Relaxed structures from a DFT study of PO adsorbed on Si-terminated TaSi2(10-12)

They can include metastable forms and reference structures, such as a clean host or a free molecule. Learned potentials proposed many of the starting structures, and made any amorphous part.

A slab (OPSi60Ta27), relaxed in rev-vdW-DF2 with the first 45 atoms held:
89
Lattice="14.3049 0 0 -4.6427 10.6756 0 0 0 22.5" pbc="T T F"
Si 10.787 1.638 6
Si 6.519 2.264 6.038
Si -0.298 5.197 6
Si 9.74 5.822 6.038
Si 2.923 8.755 6
Si -1.344 9.381 6.038
Si 13.721 0.529 6.488
Si 2.636 4.087 6.488
Si 5.857 7.646 6.488
Ta 8.317 0.564 6.88
Si 4.068 1.101 6.86
Ta 11.538 4.123 6.88
Si 7.289 4.66 6.86
Ta 0.454 7.681 6.88
Si 10.509 8.218 6.86
Ta 0.257 3.004 7.31
Ta 3.478 6.563 7.31
Ta 6.698 10.121 7.31
Ta 1.67 0.107 7.74
Ta 4.891 3.665 7.74
Ta 8.112 7.224 7.74
Si 9.069 3.049 7.759
Si -2.015 6.607 7.759
Si 1.205 10.166 7.759
Si 12.182 1.921 8.132
Si 1.098 5.48 8.132
Si 4.319 9.038 8.132
Si 6.761 2.045 8.581
Si 2.493 2.671 8.62
Si 9.981 5.604 8.581
Si 5.714 6.229 8.62
Si -1.103 9.162 8.581
Si 8.935 9.788 8.62
Si 9.695 0.936 9.069
Si -1.389 4.494 9.069
Si 1.831 8.053 9.069
Si 0.042 1.508 9.442
Si 3.263 5.067 9.442
Si 6.483 8.625 9.442
Ta 4.291 0.971 9.461
Ta 7.512 4.53 9.461
Ta 10.733 8.088 9.461
Ta 10.536 3.411 9.891
Ta -0.548 6.97 9.891
Ta 2.672 10.528 9.891
Ta 11.953 0.522 10.293
Si 5.06 3.458 10.335
Ta 0.854 4.076 10.295
Si 8.273 6.993 10.318
Ta 4.083 7.623 10.325
Si -2.813 10.561 10.305
Si 8.184 2.311 10.69
Si 11.396 5.878 10.69
Si 0.31 9.443 10.689
Si 12.78 3.072 11.153
Si 5.936 5.999 11.227
Si 1.693 6.638 11.208
Si 9.15 9.571 11.246
Si 4.914 10.198 11.157
Si 2.687 2.47 11.253
Si 5.637 1.381 11.718
Si 8.854 4.89 11.717
Si -2.227 8.48 11.708
Ta 0.28 1.403 12.029
Ta 3.487 4.967 12.04
Ta 6.727 8.542 12.017
Si 10.421 1.923 12.15
Si -0.74 5.478 12.151
Si 2.484 9.061 12.198
Ta 3.321 0.231 12.374
Ta 9.777 7.333 12.399
Ta 6.553 3.812 12.527
Ta 7.911 0.933 12.841
Ta 11.131 4.474 12.834
Ta 0.022 8.041 12.83
Si 12.225 0.356 12.924
Si 1.088 3.919 12.95
Si 4.423 7.698 12.976
Si -3.723 9.778 13.239
Si 4.091 2.641 13.255
Si 7.429 6.364 13.254
Si 12.935 2.825 13.576
Si 8.989 3.204 13.641
Si -2.212 6.874 13.624
Si 5.217 10.113 13.591
Si 1.001 10.445 13.632
Si 1.639 6.231 13.714
O 6.8 5.082 14.117
P 3.812 6.089 14.362

A slab (OPSi60Ta27), relaxed in rev-vdW-DF2 with the first 45 atoms held:
89
Lattice="14.3049 0 0 -4.6427 10.6756 0 0 0 22.5" pbc="T T F"
Si 10.787 1.638 6
Si 6.519 2.264 6.038
Si -0.298 5.197 6
Si 9.74 5.822 6.038
Si 2.923 8.755 6
Si -1.344 9.381 6.038
Si 13.721 0.529 6.488
Si 2.636 4.087 6.488
Si 5.857 7.646 6.488
Ta 8.317 0.564 6.88
Si 4.068 1.101 6.86
Ta 11.538 4.123 6.88
Si 7.289 4.66 6.86
Ta 0.454 7.681 6.88
Si 10.509 8.218 6.86
Ta 0.257 3.004 7.31
Ta 3.478 6.563 7.31
Ta 6.698 10.121 7.31
Ta 1.67 0.107 7.74
Ta 4.891 3.665 7.74
Ta 8.112 7.224 7.74
Si 9.069 3.049 7.759
Si -2.015 6.607 7.759
Si 1.205 10.166 7.759
Si 12.182 1.921 8.132
Si 1.098 5.48 8.132
Si 4.319 9.038 8.132
Si 6.761 2.045 8.581
Si 2.493 2.671 8.62
Si 9.981 5.604 8.581
Si 5.714 6.229 8.62
Si -1.103 9.162 8.581
Si 8.935 9.788 8.62
Si 9.695 0.936 9.069
Si -1.389 4.494 9.069
Si 1.831 8.053 9.069
Si 0.042 1.508 9.442
Si 3.263 5.067 9.442
Si 6.483 8.625 9.442
Ta 4.291 0.971 9.461
Ta 7.512 4.53 9.461
Ta 10.733 8.088 9.461
Ta 10.536 3.411 9.891
Ta -0.548 6.97 9.891
Ta 2.672 10.528 9.891
Ta 11.95 0.507 10.289
Si 5.036 3.446 10.306
Ta 0.863 4.074 10.301
Si 8.272 7.005 10.312
Ta 4.094 7.624 10.311
Si -2.817 10.56 10.309
Si 8.179 2.327 10.703
Si 11.407 5.881 10.692
Si 0.317 9.444 10.699
Si 2.694 2.454 11.236
Si 12.781 3.075 11.166
Si 1.691 6.639 11.171
Si 4.907 10.188 11.173
Si 5.938 6.011 11.295
Si 9.148 9.581 11.255
Si 5.638 1.358 11.714
Si 8.858 4.903 11.746
Si -2.207 8.48 11.71
Ta 0.286 1.407 12.028
Ta 3.503 4.969 12.02
Ta 6.73 8.548 12.012
Si 10.421 1.923 12.229
Si -0.682 5.477 12.204
Si 2.529 9.028 12.214
Ta 3.321 0.23 12.382
Ta 6.519 3.759 12.418
Ta 9.785 7.351 12.371
Ta 7.909 0.886 12.818
Ta 11.159 4.49 12.813
Ta 0.049 8.031 12.839
Si 12.195 0.272 12.932
Si 1.137 3.831 12.94
Si 4.343 7.382 12.963
Si 4.09 2.664 13.236
Si -3.71 9.781 13.237
Si 7.437 6.395 13.297
Si 12.791 2.67 13.573
Si 8.801 3.238 13.643
Si 1.675 6.204 13.578
Si -2.215 6.879 13.621
Si 4.902 9.758 13.588
Si 1.008 10.429 13.625
P 7.011 4.723 14.799
O 8.608 4.146 15.077

A slab (OPSi60Ta27), relaxed in rev-vdW-DF2 with the first 45 atoms held:
89
Lattice="14.3049 0 0 -4.6427 10.6756 0 0 0 22.5" pbc="T T F"
Si 10.787 1.638 6
Si 6.519 2.264 6.038
Si -0.298 5.197 6
Si 9.74 5.822 6.038
Si 2.923 8.755 6
Si -1.344 9.381 6.038
Si 13.721 0.529 6.488
Si 2.636 4.087 6.488
Si 5.857 7.646 6.488
Ta 8.317 0.564 6.88
Si 4.068 1.101 6.86
Ta 11.538 4.123 6.88
Si 7.289 4.66 6.86
Ta 0.454 7.681 6.88
Si 10.509 8.218 6.86
Ta 0.257 3.004 7.31
Ta 3.478 6.563 7.31
Ta 6.698 10.121 7.31
Ta 1.67 0.107 7.74
Ta 4.891 3.665 7.74
Ta 8.112 7.224 7.74
Si 9.069 3.049 7.759
Si -2.015 6.607 7.759
Si 1.205 10.166 7.759
Si 12.182 1.921 8.132
Si 1.098 5.48 8.132
Si 4.319 9.038 8.132
Si 6.761 2.045 8.581
Si 2.493 2.671 8.62
Si 9.981 5.604 8.581
Si 5.714 6.229 8.62
Si -1.103 9.162 8.581
Si 8.935 9.788 8.62
Si 9.695 0.936 9.069
Si -1.389 4.494 9.069
Si 1.831 8.053 9.069
Si 0.042 1.508 9.442
Si 3.263 5.067 9.442
Si 6.483 8.625 9.442
Ta 4.291 0.971 9.461
Ta 7.512 4.53 9.461
Ta 10.733 8.088 9.461
Ta 10.536 3.411 9.891
Ta -0.548 6.97 9.891
Ta 2.672 10.528 9.891
Ta 11.944 0.514 10.3
Si 5.043 3.454 10.329
Ta 0.858 4.079 10.298
Si 8.266 7.002 10.313
Ta 4.087 7.624 10.303
Si -2.831 10.55 10.298
Si 8.183 2.323 10.705
Si 11.394 5.888 10.696
Si 0.325 9.431 10.704
Si 2.693 2.462 11.198
Si 12.778 3.073 11.16
Si 1.69 6.629 11.179
Si 4.909 10.189 11.167
Si 5.925 6.003 11.279
Si 9.136 9.57 11.261
Si 5.668 1.349 11.62
Si 8.868 4.912 11.72
Si -2.22 8.472 11.72
Ta 0.296 1.404 12.017
Ta 3.507 4.962 12.027
Ta 6.717 8.521 12.032
Si 10.392 1.918 12.175
Si -0.684 5.481 12.217
Si 2.524 9.065 12.242
Ta 3.286 0.248 12.354
Ta 9.758 7.341 12.391
Ta 6.551 3.757 12.456
Ta 11.148 4.465 12.828
Ta 0.045 8.006 12.842
Si 12.203 0.283 12.939
Ta 7.893 0.952 12.881
Si 4.342 7.382 12.947
Si 1.117 3.814 12.951
Si -3.714 9.784 13.238
Si 4.117 2.692 13.29
Si 7.386 6.217 13.257
Si 12.809 2.666 13.568
Si 8.955 3.342 13.647
Si 1.663 6.175 13.589
Si -2.219 6.871 13.628
Si 4.956 9.835 13.576
Si 0.842 10.412 13.569
O 6.417 0.858 14.542
P 5.868 2.59 14.718

A slab (OPSi60Ta27), relaxed in rev-vdW-DF2 with the first 45 atoms held:
89
Lattice="14.3049 0 0 -4.6427 10.6756 0 0 0 22.5" pbc="T T F"
Si 10.787 1.638 6
Si 6.519 2.264 6.038
Si -0.298 5.197 6
Si 9.74 5.822 6.038
Si 2.923 8.755 6
Si -1.344 9.381 6.038
Si 13.721 0.529 6.488
Si 2.636 4.087 6.488
Si 5.857 7.646 6.488
Ta 8.317 0.564 6.88
Si 4.068 1.101 6.86
Ta 11.538 4.123 6.88
Si 7.289 4.66 6.86
Ta 0.454 7.681 6.88
Si 10.509 8.218 6.86
Ta 0.257 3.004 7.31
Ta 3.478 6.563 7.31
Ta 6.698 10.121 7.31
Ta 1.67 0.107 7.74
Ta 4.891 3.665 7.74
Ta 8.112 7.224 7.74
Si 9.069 3.049 7.759
Si -2.015 6.607 7.759
Si 1.205 10.166 7.759
Si 12.182 1.921 8.132
Si 1.098 5.48 8.132
Si 4.319 9.038 8.132
Si 6.761 2.045 8.581
Si 2.493 2.671 8.62
Si 9.981 5.604 8.581
Si 5.714 6.229 8.62
Si -1.103 9.162 8.581
Si 8.935 9.788 8.62
Si 9.695 0.936 9.069
Si -1.389 4.494 9.069
Si 1.831 8.053 9.069
Si 0.042 1.508 9.442
Si 3.263 5.067 9.442
Si 6.483 8.625 9.442
Ta 4.291 0.971 9.461
Ta 7.512 4.53 9.461
Ta 10.733 8.088 9.461
Ta 10.536 3.411 9.891
Ta -0.548 6.97 9.891
Ta 2.672 10.528 9.891
Ta 11.936 0.51 10.28
Si 5.061 3.447 10.307
Ta 0.864 4.049 10.33
Si 8.275 7.015 10.312
Ta 4.081 7.631 10.294
Si -2.806 10.602 10.348
Si 8.17 2.323 10.69
Si 11.409 5.847 10.704
Si 0.333 9.434 10.703
Si 4.914 10.182 11.149
Si 2.79 2.502 11.194
Si 12.787 3.054 11.197
Si 1.686 6.647 11.176
Si 5.949 6.024 11.254
Si 9.145 9.612 11.402
Si -2.13 8.505 11.478
Si 5.612 1.349 11.726
Si 8.889 4.916 11.717
Ta 0.303 1.414 11.986
Ta 3.55 5.013 12.009
Ta 6.732 8.52 12.035
Si 10.35 1.881 12.139
Si -0.682 5.488 12.173
Si 2.52 9.055 12.198
Ta 6.56 3.782 12.386
Ta 9.811 7.308 12.38
Ta 3.247 0.296 12.515
Ta 7.888 0.906 12.825
Si 12.182 0.281 12.917
Ta 11.152 4.399 12.854
Si 4.345 7.448 12.929
Ta 0.012 8.068 12.871
Si 1.283 4.146 12.969
Si 7.415 6.227 13.242
Si 4.202 2.751 13.256
Si 8.887 3.286 13.628
Si 1.928 6.505 13.61
Si 4.966 9.853 13.567
Si 0.998 10.458 13.647
O 1.455 0.986 13.71
Si 12.798 2.513 13.686
Si -2.696 8.851 13.721
Si -2.173 6.551 13.816
P 0.802 2.437 14.396

A slab (OPSi60Ta27), relaxed in rev-vdW-DF2 with the first 45 atoms held:
89
Lattice="14.3049 0 0 -4.6427 10.6756 0 0 0 22.5" pbc="T T F"
Si 10.787 1.638 6
Si 6.519 2.264 6.038
Si -0.298 5.197 6
Si 9.74 5.822 6.038
Si 2.923 8.755 6
Si -1.344 9.381 6.038
Si 13.721 0.529 6.488
Si 2.636 4.087 6.488
Si 5.857 7.646 6.488
Ta 8.317 0.564 6.88
Si 4.068 1.101 6.86
Ta 11.538 4.123 6.88
Si 7.289 4.66 6.86
Ta 0.454 7.681 6.88
Si 10.509 8.218 6.86
Ta 0.257 3.004 7.31
Ta 3.478 6.563 7.31
Ta 6.698 10.121 7.31
Ta 1.67 0.107 7.74
Ta 4.891 3.665 7.74
Ta 8.112 7.224 7.74
Si 9.069 3.049 7.759
Si -2.015 6.607 7.759
Si 1.205 10.166 7.759
Si 12.182 1.921 8.132
Si 1.098 5.48 8.132
Si 4.319 9.038 8.132
Si 6.761 2.045 8.581
Si 2.493 2.671 8.62
Si 9.981 5.604 8.581
Si 5.714 6.229 8.62
Si -1.103 9.162 8.581
Si 8.935 9.788 8.62
Si 9.695 0.936 9.069
Si -1.389 4.494 9.069
Si 1.831 8.053 9.069
Si 0.042 1.508 9.442
Si 3.263 5.067 9.442
Si 6.483 8.625 9.442
Ta 4.291 0.971 9.461
Ta 7.512 4.53 9.461
Ta 10.733 8.088 9.461
Ta 10.536 3.411 9.891
Ta -0.548 6.97 9.891
Ta 2.672 10.528 9.891
Ta 11.95 0.508 10.298
Si 5.051 3.448 10.332
Ta 0.849 4.066 10.28
Si 8.267 7.003 10.306
Ta 4.091 7.624 10.3
Si -2.815 10.559 10.315
Si 8.178 2.328 10.715
Si 11.397 5.89 10.693
Si 0.313 9.442 10.7
Si 2.683 2.456 11.213
Si 12.774 3.068 11.16
Si 1.697 6.622 11.163
Si 4.929 10.173 11.16
Si 5.929 6.004 11.254
Si 9.153 9.58 11.263
Si 5.65 1.361 11.667
Si 8.866 4.914 11.71
Si -2.212 8.484 11.721
Ta 0.291 1.407 12.023
Ta 3.499 4.937 12.025
Ta 6.742 8.519 12.021
Si 10.387 1.911 12.192
Si -0.679 5.47 12.195
Si 2.568 8.999 12.202
Ta 3.324 0.251 12.402
Ta 9.764 7.347 12.384
Ta 6.544 3.786 12.488
Ta 7.9 0.884 12.845
Ta 11.15 4.477 12.831
Ta 0.052 7.997 12.832
Si 12.199 0.279 12.938
Si 1.108 3.802 12.922
Si 4.369 7.319 12.957
Si 7.385 6.267 13.249
Si 4.153 2.694 13.344
Si -3.697 9.783 13.25
Si 0.975 10.356 13.544
Si 12.803 2.672 13.568
Si 1.666 6.162 13.569
Si -2.213 6.862 13.613
Si 4.867 9.689 13.573
Si 8.966 3.393 13.725
O 5.6 3.173 14.339
P 7.202 2.392 14.733
